Relaxed structures: Mo2C on InGaAs2(001)

The contact is strained to fit the semiconductor's face, in one or more orientations, and the learned potential PET-MAD chose the terminations. DFT then relaxed each cell, with the semiconductor's middle held.

A periodic cell with two interfaces (As57C32Ga25In24Mo80), relaxed in r2SCAN:
218
Lattice="4.1541 4.1541 0 -12.4624 12.4624 0 0.1091 -2.1481 38.8501" pbc="T T T"
As -2.077 4.154 0
As 2.077 4.154 0
As -6.231 8.308 0
As -2.077 8.308 0
As -10.385 12.462 0
As -6.231 12.462 0
In -2.077 2.077 1.597
In 2.077 2.077 1.597
In -6.231 6.231 1.597
In -2.077 6.231 1.597
In -10.385 10.385 1.597
In -6.231 10.385 1.597
As 0 2.077 3.195
As -4.154 6.231 3.195
As 0 6.231 3.195
As -8.308 10.385 3.195
As -4.154 10.385 3.195
As -8.308 14.54 3.195
Ga 0 0 4.557
Ga -4.154 4.154 4.557
Ga 0 4.154 4.557
Ga -8.308 8.308 4.557
Ga -4.154 8.308 4.557
Ga -8.308 12.462 4.557
As 2.097 4.117 5.884
As -2.09 4.2 5.882
As -6.205 8.266 5.943
As -2.096 8.372 5.923
As -10.4 12.517 5.933
As -6.222 12.431 5.967
In -1.851 2.086 7.379
In -2.076 6.286 7.471
In -10.483 10.427 7.496
In 1.952 2.12 7.602
In -6.256 6.23 7.63
In -6.058 10.312 7.568
As 0.126 6.077 8.83
As -8.284 10.309 8.911
As -4.128 6.16 9.138
As -0.053 1.922 9.241
As -8.391 14.533 9.205
As -4.066 10.367 9.417
Ga -3.83 3.947 10.068
Ga -8.182 12.333 10.2
Ga 0.003 4.127 10.309
Ga -8.407 8.427 10.442
Ga -4.604 6.904 11.448
Ga -8.837 15.355 11.531
As -2.027 4.279 11.836
As 1.946 4.765 11.758
As -6.372 8.728 11.826
Ga -3.663 9.467 11.83
As -6.339 12.418 11.896
As -1.055 7.709 12.025
As 1.153 1.57 12.067
As -9.556 11.5 12.081
Mo 0.008 4.132 13.445
Mo -8.385 8.763 13.444
Mo -2.303 2.362 13.521
Mo -3.1 7.357 13.479
Mo -5.367 5.5 13.565
Mo -6.064 10.585 13.552
Mo -11.508 11.796 13.579
Mo -9.244 13.672 13.613
Mo 2.492 3.88 14.304
Mo -2.638 4.907 14.312
Mo -5.788 8.013 14.285
Mo -6.8 13.207 14.34
Mo -0.524 6.951 14.386
Mo -3.692 10.104 14.393
Mo 0.463 1.792 14.481
Mo -8.852 11.075 14.456
C -1.433 1.522 15.222
C -4.498 4.659 15.219
C -0.796 5.06 15.169
C -7.606 7.839 15.165
C -3.925 8.21 15.178
C -6.975 11.385 15.241
C 2.347 2.044 15.261
C -10.726 10.889 15.267
Mo -1.065 3.317 16.24
Mo 0.957 5.433 16.244
Mo -4.15 6.439 16.204
Mo -2.14 8.565 16.23
Mo -7.22 9.583 16.225
Mo -5.201 11.734 16.233
Mo -10.347 12.691 16.26
Mo -8.347 14.843 16.263
Mo -3.672 3.814 17.029
Mo -1.637 5.93 17.008
Mo -6.774 6.947 17.021
Mo -4.744 9.058 17.001
Mo -7.835 12.179 17.05
Mo -0.569 0.717 17.05
Mo 1.469 2.83 17.063
Mo -9.887 10.069 17.077
C 1.257 1.023 18.006
C -1.866 4.154 18.015
C 1.79 4.651 18.019
C -4.951 7.253 17.97
C -1.319 7.742 17.987
C -8.057 10.371 17.992
C -4.415 10.872 17.979
C -7.545 14.006 18.011
Mo -5.268 5.413 18.917
Mo -3.145 7.448 18.935
Mo -8.369 8.534 18.936
Mo -6.242 10.574 18.934
Mo -9.383 13.695 18.949
Mo -2.173 2.318 18.957
Mo -0.05 4.338 18.952
Mo -11.509 11.668 18.967
Mo -5.754 8.042 19.744
Mo 0.458 1.82 19.809
Mo 2.583 3.861 19.805
Mo -2.656 4.939 19.813
Mo -0.532 6.963 19.799
Mo -3.642 10.065 19.768
Mo -8.876 11.163 19.761
Mo -6.74 13.201 19.773
C 2.281 2.035 20.74
C -4.483 4.64 20.74
C -7.568 7.719 20.717
C -3.96 8.232 20.724
C -10.707 10.849 20.734
C -7.059 11.366 20.704
C -1.369 1.519 20.751
C -0.838 5.146 20.761
Mo -7.279 9.553 21.636
Mo -1.06 3.342 21.704
Mo 0.986 5.448 21.701
Mo -4.182 6.456 21.723
Mo -2.135 8.564 21.669
Mo -5.229 11.651 21.652
Mo -10.398 12.681 21.657
Mo -8.357 14.788 21.695
Mo -7.874 12.183 22.445
Mo -0.563 0.7 22.528
Mo 1.471 2.837 22.522
Mo -3.682 3.804 22.501
Mo -1.676 5.949 22.532
Mo -6.779 6.904 22.482
Mo -4.778 9.044 22.493
Mo -9.893 10.034 22.492
C 1.271 1.006 23.443
C -8.064 10.394 23.418
C -1.882 4.163 23.514
C -1.352 7.79 23.466
C -4.405 10.83 23.472
C -7.51 13.937 23.492
C 1.834 4.58 23.565
C -5.042 7.31 23.579
Mo -8.231 8.553 24.278
Mo -6.247 10.683 24.331
Mo -2.072 2.285 24.368
Mo -0.027 4.434 24.423
Mo -5.179 5.451 24.407
Mo -3.165 7.568 24.404
Mo -11.413 11.625 24.367
Mo -9.368 13.779 24.358
Mo 0.425 1.799 25.14
Mo -0.523 6.884 25.112
Mo -8.987 11.222 25.074
Mo -2.789 4.904 25.192
Mo -3.637 9.957 25.168
Mo -6.666 13.057 25.156
Mo -5.954 8.134 25.297
Mo 2.603 3.749 25.375
As -1.051 3.27 26.545
As 1.038 5.56 26.587
As -10.511 12.854 26.566
As -8.202 14.545 26.613
As -8.626 9.41 26.676
As -5.866 6.07 26.822
As -2.315 6.838 26.827
As -5.474 10.406 26.797
In 2.233 3.741 28.341
In -6.18 8.342 28.416
In -2.037 4.658 28.607
In -6.149 12.767 28.654
In -2.015 8.517 28.833
In -10.322 11.5 28.938
As 0.139 4.108 30.075
As -0.003 -0.056 30.178
As -4.008 4.101 30.232
As -8.163 8.205 30.19
As -4.174 8.288 30.221
As -8.217 12.377 30.224
Ga 0.054 2.044 31.506
Ga 0.172 6.108 31.549
Ga -4.035 6.192 31.588
Ga -8.141 10.291 31.569
Ga -4.04 10.338 31.595
Ga -8.262 14.492 31.576
As -1.958 2.015 32.934
As 2.124 2.004 32.918
As -6.111 6.156 32.938
As -1.933 6.167 32.903
As -10.276 10.312 32.908
As -6.099 10.319 32.957
In -1.968 4.083 34.527
In 2.186 4.083 34.527
In -6.122 8.237 34.527
In -1.968 8.237 34.527
In -10.276 12.391 34.527
In -6.122 12.391 34.527
As 0.109 -0.071 36.125
As -4.045 4.083 36.125
As 0.109 4.083 36.125
As -8.199 8.237 36.125
As -4.045 8.237 36.125
As -8.199 12.391 36.125
Ga 0.109 2.006 37.487
Ga -4.045 6.16 37.487
Ga 0.109 6.16 37.487
Ga -8.199 10.314 37.487
Ga -4.045 10.314 37.487
Ga -8.199 14.468 37.487
